Relaxed structures: R-3 La4Ti3O12(10-14) on Amm2 BaTiO3(100)

1 cell of La4Ti3O12(10-14) on 4 of BaTiO3(100), with [1-210] along [001]; the film is strained by +5.0% and +2.4% in the plane and −2.3% along its normal. The learned potential PET-MAD placed the film on the substrate, for up to three pairs of terminations. DFT then relaxed up to 6 Å on each side of the interface, with the rest of the substrate held and the rest of the film rigid, and the same atoms of each slab alone.

The strained slab of R-3 La4Ti3O12(10-14) alone (20 La, 60 O and 15 Ti atoms), relaxed in r2SCAN+rVV10:
95
Lattice="4.024 4.0134 0 -8.0057 8.0268 0 0 0 33.6" pbc="T T F"
O -4.938 6.242 6.896
O -3.649 11.599 7.134
La -3.386 4.774 7.286
O -2.424 2.544 7.872
Ti -6.111 7.239 7.892
O 0.317 3.663 8.115
La 2.704 3.012 8.594
O -2.2 5.931 8.802
O -5.519 8.746 8.772
Ti -0.944 2.663 8.924
O -0.339 8.37 9.321
O -2.685 10.447 9.43
La 0.151 5.686 9.69
O -0.852 1.043 9.864
O -1.807 3.689 10.188
Ti -3.107 5.308 10.372
O 0.834 3.563 10.686
O -4.034 6.832 10.937
La -2.356 8.604 10.895
O -4.842 10.382 11.016
La -6.236 8.273 11.096
O -1.504 6.103 11.407
Ti 2.357 3.748 11.795
O -3.85 4.295 11.918
La -0.931 3.161 12.395
O 1.092 5.67 12.382
O -0.233 0.759 12.604
O -2.328 10.305 12.621
Ti -0.443 6.686 12.947
O 1.479 2.996 13.248
O -4.658 8.628 13.19
La -3.855 6.106 13.507
O -2.01 7.789 13.482
O -1.239 5.188 13.999
Ti -3.247 9.501 14.09
O 0.548 7.432 14.469
La -6.661 8.889 14.694
O -0.921 2.561 14.777
O -4.089 10.925 14.903
La 1.65 4.598 14.983
O -5.559 6.049 15.211
Ti -1.765 3.985 15.587
O -3.779 8.297 15.681
O -3.004 5.697 16.203
La -1.151 7.379 16.166
O 1.513 2.462 16.433
O -0.354 4.858 16.489
Ti -4.569 6.799 16.728
O -2.646 3.109 17.029
O 3.246 4.727 16.971
O -6.136 7.902 17.264
La -3.956 10.232 17.288
O -1.341 9.314 17.781
Ti 0.633 1.587 17.871
O -3.577 7.545 18.25
La 1.243 4.988 18.475
O -1.022 6.687 18.558
O -0.209 3.01 18.685
La -2.476 4.71 18.764
O -5.661 10.175 18.992
Ti -1.867 8.111 19.368
O 0.101 0.383 19.463
La -5.276 7.492 19.948
O -3.106 9.823 19.984
O 1.411 6.588 20.214
O -4.479 4.97 20.271
Ti -4.67 10.925 20.51
O -0.88 4.84 20.753
O -2.748 7.235 20.811
La -0.172 2.365 21.117
O 1.75 4.01 21.098
O -5.397 9.379 21.537
Ti 0.515 5.706 21.637
O -3.709 11.629 21.997
La -3.004 5.305 22.141
O -5.171 6.804 22.392
O -0.296 7.139 22.414
O -1.918 2.21 23.012
Ti -6.117 8.314 22.992
La -2.715 9.048 23.089
O 0.705 1.924 23.349
O -0.018 4.566 23.312
La 2.491 3.769 23.692
O -2.531 6.758 24.061
O -4.95 9.181 24.265
Ti -0.665 2.972 24.517
O -4.77 4.846 24.465
O -7.017 7.389 24.472
La -0.063 6.532 24.621
O -2.163 4.143 25.207
Ti -3.437 5.747 25.343
O -0.931 1.369 25.427
O 0.891 3.233 25.555
La -6.624 9.001 25.914
O -4.001 6.71 26.606

The interface (20 Ba, 20 La, 120 O and 35 Ti atoms), relaxed in r2SCAN+rVV10:
195
Lattice="4.024 4.0134 0 -8.0057 8.0268 0 0 0 53.76" pbc="T T F"
O -1.946 2.065 7.435
O 2.068 2.065 7.435
O -5.949 6.078 7.435
O -1.935 6.078 7.435
Ba -3.998 4.011 7.482
Ba 0.015 4.011 7.482
Ba -8.001 8.024 7.482
Ba -3.988 8.024 7.482
O 0.071 2.046 9.341
O -1.955 4.082 9.341
O 2.058 4.082 9.341
Ti -2.019 5.987 9.327
Ti 1.995 5.987 9.327
O -3.932 6.06 9.341
O 0.081 6.06 9.341
O -5.958 8.095 9.341
O -1.945 8.095 9.341
Ti -6.022 10 9.327
Ti -2.008 10 9.327
O -3.921 10.073 9.341
O -1.947 2.062 11.37
O 2.067 2.062 11.37
Ba -3.997 4.017 11.378
Ba 0.017 4.017 11.378
O -5.95 6.075 11.37
O -1.936 6.076 11.37
Ba -8 8.03 11.378
Ba -3.986 8.03 11.378
Ti 1.97 1.965 13.34
O 0.087 2.055 13.34
O -1.947 4.095 13.34
O 2.066 4.095 13.34
Ti -2.032 5.979 13.34
Ti 1.981 5.979 13.34
O -3.916 6.069 13.34
O 0.097 6.069 13.34
O -5.95 8.108 13.34
O -1.937 8.108 13.34
Ti -2.022 9.992 13.34
O -3.905 10.082 13.34
Ba 0.005 0.005 15.326
O -1.946 2.062 15.326
O 2.067 2.062 15.326
Ba -3.998 4.019 15.326
Ba 0.016 4.019 15.326
O -5.949 6.075 15.326
O -1.936 6.075 15.326
Ba -3.987 8.032 15.326
Ti 1.97 1.965 17.311
O 0.087 2.055 17.311
O -1.947 4.095 17.311
O 2.066 4.095 17.311
Ti -2.032 5.979 17.311
Ti 1.981 5.979 17.311
O -3.916 6.069 17.311
O 0.097 6.069 17.311
O -5.95 8.108 17.311
O -1.937 8.108 17.311
Ti -2.022 9.992 17.311
O -3.905 10.082 17.311
Ba 0.005 0.005 19.297
O -1.946 2.062 19.297
O 2.067 2.062 19.297
Ba -3.998 4.019 19.297
Ba 0.016 4.019 19.297
O -5.949 6.075 19.297
O -1.936 6.075 19.297
Ba -3.987 8.032 19.297
Ti -2.017 9.968 21.206
O -3.872 10.065 21.238
O 0.099 2.062 21.32
O -1.935 4.108 21.305
O 2.06 4.12 21.29
Ti -2.033 5.976 21.347
Ti 1.958 5.99 21.277
O -3.917 6.074 21.315
O 0.098 6.09 21.281
O -5.947 8.097 21.266
O -1.924 8.121 21.282
Ti -6.05 9.97 21.291
O -5.812 10.033 23.22
Ba -4 12.002 23.199
O -2.023 2.101 23.274
Ba 0.008 4.098 23.345
O -5.988 6.065 23.273
O -1.931 6.125 23.298
Ba -3.974 8.012 23.29
Ba -3.953 4.001 23.384
O 0.132 2 24.863
Ti -1.985 9.956 25.079
Ti -1.921 1.958 25.211
O -1.931 8.151 25.212
Ti -6.107 9.843 25.192
O 2.188 4.095 25.276
O -1.885 4.314 25.32
O -4.008 6.104 25.334
O -6.058 8.01 25.302
O -3.877 10.113 25.445
Ti -2.169 6.068 25.456
O 0.345 6.155 25.656
O 1.558 2.025 27.044
O -1.232 2.159 27.005
La -4.252 11.764 27.124
O -1.965 6.52 27.404
Ti 0.282 2.968 27.978
La 0.762 6.305 28.183
O 1.705 4.078 28.637
O -0.895 4.488 28.706
O -4.116 9.771 28.711
Ti -2.398 5.828 28.992
O -6.454 7.795 29.022
O -0.154 1.968 29.379
O -3.545 4.377 29.446
La -1.781 9.453 29.485
O -3.907 6.979 29.587
Ti -5.05 8.71 29.83
O -1.4 6.685 30.314
La 3.613 3.943 30.636
O 1.169 5.895 30.656
O -5.868 10.099 30.855
La -0.128 3.739 30.961
O -3.379 9.201 31.178
Ti 0.318 7.239 31.469
O -5.776 7.468 31.57
O -4.871 4.941 32.083
La -3.103 6.698 32.098
O -2.261 4.159 32.202
O -0.349 1.669 32.372
Ti -2.411 10.054 32.642
O 1.38 3.969 32.885
O -0.488 6.364 32.943
La -5.822 9.473 33.202
O -3.978 11.157 33.178
O -3.207 8.556 33.695
Ti 2.791 4.842 33.785
O -5.443 6.787 34.164
La -0.623 4.23 34.389
O -2.888 5.929 34.472
O -2.075 2.252 34.598
La -0.318 7.966 34.678
O 0.478 1.39 34.906
Ti -3.733 7.353 35.282
O 2.259 3.639 35.376
O -4.972 9.065 35.898
La -3.118 10.747 35.861
O -0.455 5.83 36.128
O -2.321 8.226 36.185
Ti 1.47 2.14 36.423
O -2.746 4.081 36.666
O -4.614 6.476 36.725
O -0.098 3.243 36.959
La 2.082 5.573 36.984
O -7.333 8.668 37.476
Ti -1.335 4.955 37.566
O 2.461 2.886 37.946
La -0.724 8.356 38.17
O -2.99 10.055 38.253
O -2.177 6.378 38.38
La -4.444 8.078 38.459
O 0.377 5.516 38.688
Ti -3.834 11.479 39.064
O -1.866 3.751 39.158
La 0.762 2.833 39.643
O -1.092 1.15 39.679
O -4.58 5.943 39.909
O -6.447 8.338 39.966
Ti 1.368 6.266 40.205
O -2.848 8.207 40.448
O -4.716 10.602 40.506
La -1.985 5.667 40.696
O -0.184 7.313 40.714
O 0.775 4.707 41.227
Ti -1.466 9.102 41.354
O -1.659 2.942 41.734
La -5.015 8.694 42.009
O 0.881 2.112 42.142
La 3.183 4.396 42.092
O -6.285 6.486 42.195
O -3.668 5.478 42.309
Ti -0.049 3.639 43.073
O -1.706 7.885 43.098
O -1.151 5.289 43.208
La 0.587 7.063 43.381
O 1.421 4.558 43.824
Ti -2.922 6.302 43.758
O -4.625 10.454 43.907
O -4.255 7.564 43.987
O -0.879 2.649 44.312
La -2.053 9.903 44.598
O -3.566 5.049 44.876
O -6.659 8.218 45.131
Ti -5.193 9.42 45.401
La 3.156 4.534 45.527
O -3.595 9.191 46.135
O 2.102 2.748 46.343

The strained slab of R-3 La4Ti3O12(10-14) alone (20 La, 60 O and 15 Ti atoms), relaxed in r2SCAN+rVV10:
95
Lattice="4.024 4.0134 0 -8.0057 8.0268 0 0 0 33.6" pbc="T T F"
O 1.22 2.657 6.872
O -1.478 1.967 7.221
La 3.035 3.658 7.596
Ti -0.118 2.98 8.057
O -1.523 7.316 8.396
O -1.268 4.507 8.552
La 0.849 6.439 8.786
O -4.267 9.814 8.993
O 1.348 4.051 9.089
Ti -2.308 5.999 9.358
O -6.451 7.811 9.432
O -0.366 1.949 9.572
La -1.747 9.406 9.804
O -3.851 7.018 9.927
O -3.493 4.39 10.179
Ti -5.072 8.735 10.219
O -1.321 6.29 10.823
La 3.724 3.974 11.05
O 1.281 5.898 11.094
O 2.091 2.112 11.201
La -0.017 3.706 11.25
O -3.365 9.29 11.497
Ti 0.433 7.276 11.91
O -5.745 7.519 11.973
O -4.879 4.928 12.516
La -3.046 6.632 12.506
O -0.301 1.67 12.739
O -2.201 4.12 12.742
Ti -2.394 10.061 13.027
O 1.397 3.976 13.27
O -0.471 6.371 13.328
La -5.805 9.48 13.587
O -3.961 11.164 13.562
O -3.19 8.563 14.079
Ti 2.808 4.849 14.17
O -5.426 6.794 14.549
La -0.606 4.237 14.774
O -2.871 5.936 14.857
O -2.058 2.259 14.983
La -0.301 7.973 15.063
O 0.496 1.397 15.291
Ti -3.716 7.359 15.667
O 2.276 3.645 15.761
La -3.101 10.754 16.246
O -4.955 9.072 16.283
O -0.438 5.837 16.512
O -2.304 8.232 16.569
Ti 1.486 2.147 16.808
O -2.729 4.088 17.051
O -4.597 6.483 17.109
O -0.081 3.25 17.344
La 2.099 5.58 17.369
O -7.316 8.675 17.861
Ti -1.317 4.962 17.951
O 2.478 2.893 18.33
La -0.708 8.363 18.555
O -2.973 10.062 18.638
O -2.16 6.385 18.765
La -4.427 8.085 18.844
O 0.394 5.523 19.072
Ti -3.817 11.485 19.448
O -1.849 3.758 19.543
La 0.779 2.839 20.028
O -1.075 1.157 20.064
O -4.563 5.95 20.294
O -6.43 8.345 20.351
Ti 1.385 6.273 20.59
O -2.831 8.214 20.833
O -4.699 10.609 20.891
La -1.968 5.673 21.081
O -0.167 7.32 21.099
O 0.792 4.714 21.612
Ti -1.449 9.109 21.739
O -1.642 2.949 22.119
La -4.998 8.701 22.393
O 0.898 2.119 22.527
La 3.2 4.403 22.476
O -6.268 6.493 22.58
O -3.651 5.485 22.693
Ti -0.032 3.646 23.458
O -1.689 7.891 23.482
O -1.134 5.296 23.593
La 0.604 7.07 23.766
Ti -2.905 6.309 24.142
O 1.438 4.565 24.209
O -4.608 10.461 24.291
O -4.238 7.571 24.372
O -0.862 2.656 24.697
La -2.036 9.91 24.983
O -3.549 5.056 25.261
O -6.642 8.225 25.515
Ti -5.176 9.427 25.785
La 3.173 4.54 25.912
O -3.578 9.197 26.52
O 2.119 2.755 26.728

The interface (20 Ba, 20 La, 120 O and 35 Ti atoms), relaxed in r2SCAN+rVV10:
195
Lattice="4.024 4.0134 0 -8.0057 8.0268 0 0 0 53.76" pbc="T T F"
O 0.157 2.098 7.125
O -1.902 4.159 7.127
O 2.112 4.159 7.127
O -3.846 6.111 7.125
O 0.167 6.111 7.125
O -5.905 8.173 7.127
O -1.891 8.173 7.127
O -3.835 10.124 7.125
Ti 1.956 1.95 7.246
Ti -2.047 5.964 7.246
Ti 1.967 5.963 7.246
Ti -2.036 9.977 7.246
Ba -3.994 4.019 9.043
Ba 0.019 4.019 9.043
Ba -7.997 8.033 9.043
Ba -3.984 8.033 9.043
O -1.939 2.068 9.125
O 2.075 2.068 9.125
O -5.942 6.081 9.125
O -1.928 6.081 9.125
Ti 1.951 1.947 11.128
O 0.108 2.064 11.112
O -1.936 4.114 11.112
O 2.077 4.114 11.112
Ti -2.051 5.961 11.128
Ti 1.962 5.961 11.128
O -3.895 6.078 11.112
O 0.118 6.078 11.112
O -5.939 8.127 11.112
O -1.926 8.127 11.112
Ti -2.041 9.974 11.128
O -3.884 10.091 11.112
Ba 0.005 0.005 13.093
O -1.946 2.062 13.093
O 2.067 2.062 13.093
Ba -3.998 4.019 13.093
Ba 0.016 4.019 13.093
O -5.949 6.075 13.093
O -1.936 6.075 13.093
Ba -3.987 8.032 13.093
Ti 1.97 1.965 15.079
O 0.087 2.055 15.079
O -1.947 4.095 15.079
O 2.066 4.095 15.079
Ti -2.032 5.979 15.079
Ti 1.981 5.979 15.079
O -3.916 6.069 15.079
O 0.097 6.069 15.079
O -5.95 8.108 15.079
O -1.937 8.108 15.079
Ti -2.022 9.992 15.079
O -3.905 10.082 15.079
Ba 0.005 0.005 17.064
O -1.946 2.062 17.064
O 2.067 2.062 17.064
Ba -3.998 4.019 17.064
Ba 0.016 4.019 17.064
O -5.949 6.075 17.064
O -1.936 6.075 17.064
Ba -3.987 8.032 17.064
Ti 1.97 1.965 19.05
O 0.087 2.055 19.05
O -1.947 4.095 19.05
O 2.066 4.095 19.05
Ti -2.032 5.979 19.05
Ti 1.981 5.979 19.05
O -3.916 6.069 19.05
O 0.097 6.069 19.05
O -5.95 8.108 19.05
O -1.937 8.108 19.05
Ti -2.022 9.992 19.05
O -3.905 10.082 19.05
Ba -0.011 0.045 21.024
O -1.95 2.071 21.007
Ba -3.975 3.989 21.024
Ba 0.012 4.018 21.025
O -1.965 6.083 21.019
Ba -3.977 8.032 21.028
O -5.913 10.07 21.008
O -5.945 6.065 21.065
Ti -1.983 10.017 22.927
O -1.973 4.062 23.047
O 2.064 4.094 22.987
O 0.054 6.057 23.024
Ti 1.997 2.019 23.08
O 0.083 2.062 23.06
Ti -2.016 5.947 23.105
Ti 1.96 5.987 23.076
O -3.967 6.055 23.093
O -5.94 8.058 23.111
O -1.914 8.133 23.09
O -3.85 10.083 23.051
Ba -0.01 0.124 24.947
O -2.02 2.026 24.946
O 2.163 2.186 24.873
O -1.942 6.031 24.947
Ba -3.969 8.034 24.93
Ba 0.015 3.969 25.046
Ba 0.004 7.947 25.009
O -1.959 9.967 25.461
O 0.306 2.039 27.024
O -5.307 8.448 27.131
La -6.409 6.434 27.552
Ti -6.079 9.886 27.829
O -4.67 11.155 27.844
O 0.206 6.263 28.223
La -1.256 1.396 28.606
O -2.257 8.465 28.859
O 0.976 3.793 29.135
Ti -0.387 5.033 29.407
O -4.65 6.705 29.414
O -6.688 9.057 29.426
La -3.87 4.255 29.827
O -1.551 3.409 30.01
O -2.092 5.975 30.037
Ti -3.213 7.647 30.148
O 0.423 5.84 30.839
O 2.988 4.823 30.991
La -6.454 6.987 31.043
O -4.082 9.23 30.967
La 1.674 2.678 31.189
O -1.574 8.365 31.484
Ti -1.81 2.232 31.821
O -3.977 6.634 31.976
O -3.05 4.019 32.472
La -1.285 5.713 32.483
O -0.377 3.128 32.614
O -6.485 8.715 32.688
Ti -4.606 5.089 32.986
O -4.797 11.044 33.23
O 1.34 5.413 33.288
O -6.173 6.193 33.522
La -3.994 8.522 33.547
O -1.378 7.605 34.039
Ti -7.41 7.905 34.129
O -3.615 5.836 34.508
La 1.206 3.279 34.733
O -1.06 4.978 34.816
O -0.247 1.301 34.943
La -2.513 3.001 35.022
O -5.698 8.466 35.251
Ti -1.904 6.402 35.627
O -3.918 10.714 35.721
La -5.314 5.782 36.206
O -3.143 8.114 36.242
O 1.374 4.879 36.472
O -0.493 7.274 36.529
Ti -4.708 9.215 36.768
O -0.917 3.13 37.011
O -2.785 5.525 37.069
La -0.114 0.608 37.328
O 1.731 2.292 37.304
O -5.504 7.718 37.821
Ti 0.494 4.004 37.911
O -3.716 9.962 38.29
La -2.92 3.391 38.515
O -1.161 9.104 38.598
O -0.348 5.427 38.724
La -2.615 7.127 38.804
O 2.205 4.565 39.032
Ti -6.03 6.514 39.408
O -0.038 2.8 39.502
O -7.269 8.226 40.024
La -5.415 9.908 39.987
O -2.752 4.992 40.254
O -4.618 7.387 40.31
Ti -0.828 1.301 40.55
O -1.019 7.256 40.792
O -2.887 9.651 40.851
La -0.156 4.715 41.041
O 1.645 6.362 41.059
O 2.603 3.756 41.572
Ti -3.662 4.137 41.698
O 0.17 1.991 42.079
La -7.018 7.458 42.436
La -3.186 7.743 42.353
O -4.456 5.535 42.539
O -5.296 9.188 42.487
O -1.84 4.527 42.653
Ti 1.78 2.688 43.417
O 0.122 6.934 43.442
O 0.677 4.338 43.553
La -1.609 2.099 43.725
Ti -1.094 5.351 44.102
O 3.25 3.607 44.168
O -2.426 6.613 44.332
O -2.796 9.503 44.251
O 0.95 1.698 44.657
La -4.248 4.939 44.943
O -1.738 4.098 45.221
O -4.83 7.267 45.475
Ti -3.365 8.469 45.745
La -7.045 7.596 45.872
O -1.766 8.24 46.48
O -4.075 9.824 46.688
